Relaxed point defects in LaB2Rh3 (P6/mmm)

Each is one defect in a periodic cell, named by the atoms that it adds and removes. Nearby atoms may have rearranged, and its site needn't be the most stable one. Unless it was free, the lattice is the bulk crystal's, which may come from another functional.

One interstitial H atom (B4HLa2Rh6), relaxed in r2SCAN with the lattice free:
13
Lattice="2.738 4.7383 0.0001 2.7345 -4.7363 -0.0001 0 0.0001 -6.4524" pbc="T T T"
La 2.697 -4.669 -6.45
H 1.33 -2.301 -6.449
B 2.757 -1.477 -6.449
B 2.641 1.614 -6.449
Rh 4.066 -2.3 -4.866
Rh 2.699 0.068 -4.866
Rh 1.33 -2.301 -4.679
La 2.697 -4.669 -3.223
B 2.736 -1.489 -3.223
B 2.662 1.626 -3.223
Rh 1.33 -2.301 -1.767
Rh 4.066 -2.3 -1.58
Rh 2.699 0.068 -1.58
